Relaxed structures: C2/c BeP2(11-1) on Fd-3m C(100)

1 cell of BeP2(11-1) on 10 of C(100), with [1-10] along [010]; the film is strained by +0.5% and −3.2% in the plane and +0.5% along its normal. The learned potential PET-MAD placed the film on the substrate, for up to three pairs of terminations. DFT then relaxed up to 6 Å on each side of the interface, with the rest of the substrate held and the rest of the film rigid, and the same atoms of each slab alone.

The strained slab of C2/c BeP2(11-1) alone (32 Be and 64 P atoms), relaxed in r2SCAN+rVV10:
96
Lattice="-5.0329 5.0329 0 -7.5494 -5.0329 0 0 0 34.56" pbc="T T F"
P -9.932 -2.092 6.534
P -6.631 -1.252 6.521
P -9.057 1.218 6.519
Be -7.366 -4.577 7.133
Be -3.245 -0.433 7.231
Be -5.747 2.062 7.229
P -5.942 -3.159 7.367
Be -8.556 -0.717 7.408
P -5.221 0.082 7.449
P -1.812 1.049 7.476
P -7.721 2.63 7.46
P -4.273 3.492 7.492
Be -5.953 -3.171 9.526
P -8.49 -0.65 9.555
P -5.147 0.204 9.695
P -1.781 1.04 9.691
P -7.601 2.691 9.7
P -4.294 3.501 9.711
Be -6.205 4.168 10.346
P -7.847 -2.576 10.404
P -4.593 -1.815 10.378
P -10.426 -0.041 10.417
Be -7.137 0.7 10.415
Be -3.679 1.596 10.378
Be -4.494 -1.725 12.518
P -3.748 1.591 12.531
P -6.19 4.095 12.514
Be -7.932 -2.579 12.581
Be -10.45 -0.137 12.6
P -7.041 0.811 12.555
P -7.313 -4.481 13.277
P -9.829 -2.03 13.296
P -6.463 -1.194 13.253
P -3.125 -0.366 13.294
P -9.049 1.328 13.27
Be -5.666 2.174 13.345
Be -3.13 -0.367 15.4
P -7.296 -4.552 15.477
P -9.879 -2.027 15.493
P -6.51 -1.195 15.451
P -9.028 1.255 15.471
P -5.67 2.176 15.451
Be -5.892 -3.088 16.146
Be -8.406 -0.646 16.165
P -5.045 0.22 16.217
P -1.755 0.997 16.189
P -7.636 2.746 16.233
Be -4.3 3.534 16.226
P -5.903 -3.171 18.323
P -8.494 -0.641 18.34
Be -1.69 1.075 18.326
Be -5.128 0.221 18.39
Be -7.646 2.663 18.409
P -4.237 3.612 18.363
P -7.871 -2.599 19.103
P -4.509 -1.681 19.085
P -7.025 0.77 19.104
P -3.659 1.607 19.061
P -6.245 4.128 19.078
Be -10.412 -0.059 19.153
Be -7.876 -2.6 21.208
P -4.492 -1.752 21.285
P -10.415 -0.057 21.259
P -7.075 0.773 21.302
P -3.706 1.605 21.259
P -6.224 4.055 21.279
P -7.349 -4.52 22.041
P -9.79 -2.013 22.025
P -6.501 -1.235 21.997
Be -3.089 -0.287 21.955
Be -9.045 1.301 22.035
Be -5.602 2.154 21.974
Be -6.404 -1.12 24.14
P -3.109 -0.368 24.14
P -5.681 2.154 24.149
Be -7.334 -4.584 24.223
Be -9.85 -2.005 24.178
P -8.937 1.406 24.159
P -5.912 -3.108 24.856
P -8.389 -0.597 24.863
P -1.698 1.126 24.854
P -4.202 3.568 24.863
P -5.044 0.229 24.995
Be -7.576 2.76 25.022
P -5.824 -3.047 27.098
P -8.314 -0.503 27.118
Be -4.993 0.293 27.147
P -1.721 1.124 27.08
P -4.178 3.563 27.083
P -7.614 2.726 27.185
Be -7.793 -2.477 27.321
Be -10.29 0.016 27.314
Be -6.184 4.147 27.407
P -4.485 -1.641 28.04
P -6.914 0.837 28.042
P -3.608 1.676 28.028
